Relaxed surfaces of HoPt3 (Pm-3m)

Miller indices refer to the conventional cell with roughly a = 4.1 Å. A slab's termination, or an adsorbate's site, needn't be the most stable one. Unless it was free, the lattice is the bulk crystal's, which may come from another functional.

A (111) slab (4 Ho and 12 Pt atoms), relaxed in RPBE:
16
Lattice="5.8532 0 0 2.9266 5.069 0 0 0 22.5087" pbc="T T F"
Ho 5.853 3.379 7.573
Pt 1.482 0.856 7.73
Pt 4.371 0.856 7.73
Pt 2.927 3.357 7.73
Pt 5.853 1.712 10.049
Pt 4.409 4.213 10.049
Pt 7.298 4.213 10.049
Ho 2.927 1.69 10.068
Ho 0 0 12.441
Pt 4.409 2.545 12.46
Pt 7.298 2.545 12.46
Pt 5.853 5.047 12.46
Pt 1.444 0.834 14.779
Pt 4.409 0.834 14.779
Pt 2.927 3.401 14.779
Ho 5.853 3.379 14.935

A (111) slab with O added as an adsorbate (4 Ho, 1 O and 12 Pt atoms), relaxed in RPBE with the first 8 atoms held:
17
Lattice="5.8532 0 0 2.9266 5.069 0 0 0 22.5087" pbc="T T F"
Ho 5.853 3.379 6.323
Pt 1.482 0.856 6.48
Pt 4.371 0.856 6.48
Pt 2.927 3.357 6.48
Ho 2.927 1.69 8.818
Pt 5.853 1.712 8.799
Pt 4.409 4.213 8.799
Pt 7.298 4.213 8.799
Ho 5.846 0.004 11.165
Pt 4.409 2.561 11.203
Pt 5.84 5.039 11.203
Pt 7.28 2.555 11.268
Pt 4.371 0.856 13.45
Pt 1.433 0.956 13.541
Pt 2.815 3.351 13.541
Ho 5.783 3.42 13.804
O 4.111 4.385 14.808

A (111) slab with O added as an adsorbate (4 Ho, 1 O and 12 Pt atoms), relaxed in RPBE with the first 8 atoms held:
17
Lattice="5.8532 0 0 2.9266 5.069 0 0 0 22.5087" pbc="T T F"
Ho 5.853 3.379 6.323
Pt 1.482 0.856 6.48
Pt 4.371 0.856 6.48
Pt 2.927 3.357 6.48
Ho 2.927 1.69 8.818
Pt 5.853 1.712 8.799
Pt 4.409 4.213 8.799
Pt 7.298 4.213 8.799
Pt 2.927 0.02 11.195
Ho 5.853 0.001 11.172
Pt 4.438 2.556 11.219
Pt 7.268 2.556 11.219
Pt 2.927 3.495 13.478
Pt 1.368 1.01 13.578
Pt 4.485 1.01 13.578
Ho 5.853 3.529 13.765
O 2.927 0.374 14.797

A (111) slab with CO added as an adsorbate (1 C, 4 Ho, 1 O and 12 Pt atoms), relaxed in RPBE with the first 8 atoms held:
18
Lattice="5.8532 0 0 2.9266 5.069 0 0 0 22.5087" pbc="T T F"
Ho 5.853 3.379 6.323
Pt 1.482 0.856 6.48
Pt 4.371 0.856 6.48
Pt 2.927 3.357 6.48
Ho 2.927 1.69 8.818
Pt 5.853 1.712 8.799
Pt 4.409 4.213 8.799
Pt 7.298 4.213 8.799
Ho 5.841 0.007 11.201
Pt 7.292 2.549 11.23
Pt 4.401 2.56 11.217
Pt 5.837 5.047 11.217
Pt 4.366 0.859 13.521
Pt 1.453 0.858 13.623
Pt 2.91 3.382 13.623
Ho 5.866 3.372 13.643
C 3.565 4.701 15.039
O 3.529 4.721 16.231

A (111) slab with CO added as an adsorbate (1 C, 4 Ho, 1 O and 12 Pt atoms), relaxed in RPBE with the first 8 atoms held:
18
Lattice="5.8532 0 0 2.9266 5.069 0 0 0 22.5087" pbc="T T F"
Ho 5.853 3.379 6.323
Pt 1.482 0.856 6.48
Pt 4.371 0.856 6.48
Pt 2.927 3.357 6.48
Ho 2.927 1.69 8.818
Pt 5.853 1.712 8.799
Pt 4.409 4.213 8.799
Pt 7.298 4.213 8.799
Ho 0 0 11.198
Pt 4.411 2.547 11.22
Pt 7.295 2.547 11.219
Pt 5.853 5.044 11.22
Pt 1.46 0.844 13.604
Pt 4.392 0.843 13.604
Pt 2.926 3.383 13.604
Ho 5.853 3.38 13.63
C 2.928 5.068 14.912
O 0 0 16.114

A (111) slab with CO added as an adsorbate (1 C, 4 Ho, 1 O and 12 Pt atoms), relaxed in RPBE with the first 8 atoms held:
18
Lattice="5.8532 0 0 2.9266 5.069 0 0 0 22.5087" pbc="T T F"
Ho 5.853 3.379 6.323
Pt 1.482 0.856 6.48
Pt 4.371 0.856 6.48
Pt 2.927 3.357 6.48
Ho 2.927 1.69 8.818
Pt 5.853 1.712 8.799
Pt 4.409 4.213 8.799
Pt 7.298 4.213 8.799
Pt 4.434 2.502 11.24
Pt 7.3 2.543 11.208
Pt 5.903 5.046 11.24
Ho 2.953 5.053 11.177
Pt 1.389 0.849 13.506
Pt 2.885 3.441 13.506
Ho 5.813 3.402 13.638
Pt 4.243 0.929 13.682
C 4.496 0.78 15.525
O 4.651 0.688 16.675
